Relaxed point defects in AlInSb2 (P-4m2)

Each is one defect in a periodic cell, named by the atoms that it adds and removes. Nearby atoms may have rearranged, and its site needn't be the most stable one. Unless it was free, the lattice is the bulk crystal's, which may come from another functional.

One In vacancy (Al16In15Sb32), relaxed in r2SCAN+rVV10:
63
Lattice="0 0 -12.6786 -8.9526 8.9526 -6.3393 17.9051 0 12.6786" pbc="T T T"
In -6.714 6.881 -15.787
Sb -2.214 4.469 -14.135
Al -4.472 4.481 -12.679
Al -0.012 8.941 -12.679
Al 0.026 0.083 -12.614
Al 0.026 4.393 -12.614
Sb -4.484 6.738 -11.223
Sb 0.017 6.696 -11.19
Sb 0.364 2.238 -11.027
In -2.072 2.238 -9.57
In -6.714 6.719 -9.524
In -2.243 6.719 -9.509
In 2.238 6.548 -9.448
Sb 2.238 0.364 -7.991
Sb 2.238 4.112 -7.991
Sb 6.696 0.017 -7.828
Sb -2.22 4.46 -7.828
Sb 6.696 4.46 -7.828
Sb -6.714 8.945 -7.811
Sb 2.238 8.906 -7.831
Al 0.083 0.026 -6.403
Al 4.393 0.026 -6.403
Al 0.083 4.451 -6.403
Al 4.393 4.451 -6.403
Al -4.464 4.488 -6.339
Al 8.941 4.488 -6.339
Al -0.004 8.948 -6.339
Al 4.481 8.948 -6.339
Sb -0.007 2.238 -4.868
Sb 4.484 2.238 -4.868
Sb 8.949 2.238 -4.862
Sb -4.493 6.733 -4.851
Sb 0.007 6.691 -4.883
Sb 4.469 6.691 -4.883
Sb 8.969 6.733 -4.851
In -2.233 2.238 -3.154
In 2.238 2.238 -3.17
In 6.709 2.238 -3.154
In 11.191 2.238 -3.164
In -2.234 6.71 -3.17
In 2.238 6.709 -3.185
In 6.71 6.71 -3.17
Sb 6.691 0.007 -1.456
Sb 15.691 0.007 -1.456
Sb 2.238 4.484 -1.472
Sb 6.691 4.469 -1.456
Sb 11.191 4.523 -1.492
Sb 2.238 8.949 -1.477
Al 8.948 4.481 0
Al 4.488 8.941 0
Al 4.451 0.083 0.064
Al 4.451 4.393 0.064
Sb 8.906 2.238 1.492
Sb 13.475 2.238 1.492
Sb 4.46 6.696 1.489
Sb 8.96 6.738 1.456
Sb 4.112 2.238 1.651
In 6.548 2.238 3.108
In 11.191 2.238 3.164
In 6.719 6.719 3.17
Sb 15.685 0.017 4.851
Sb 11.191 4.479 4.862
Sb 13.432 2.238 7.817
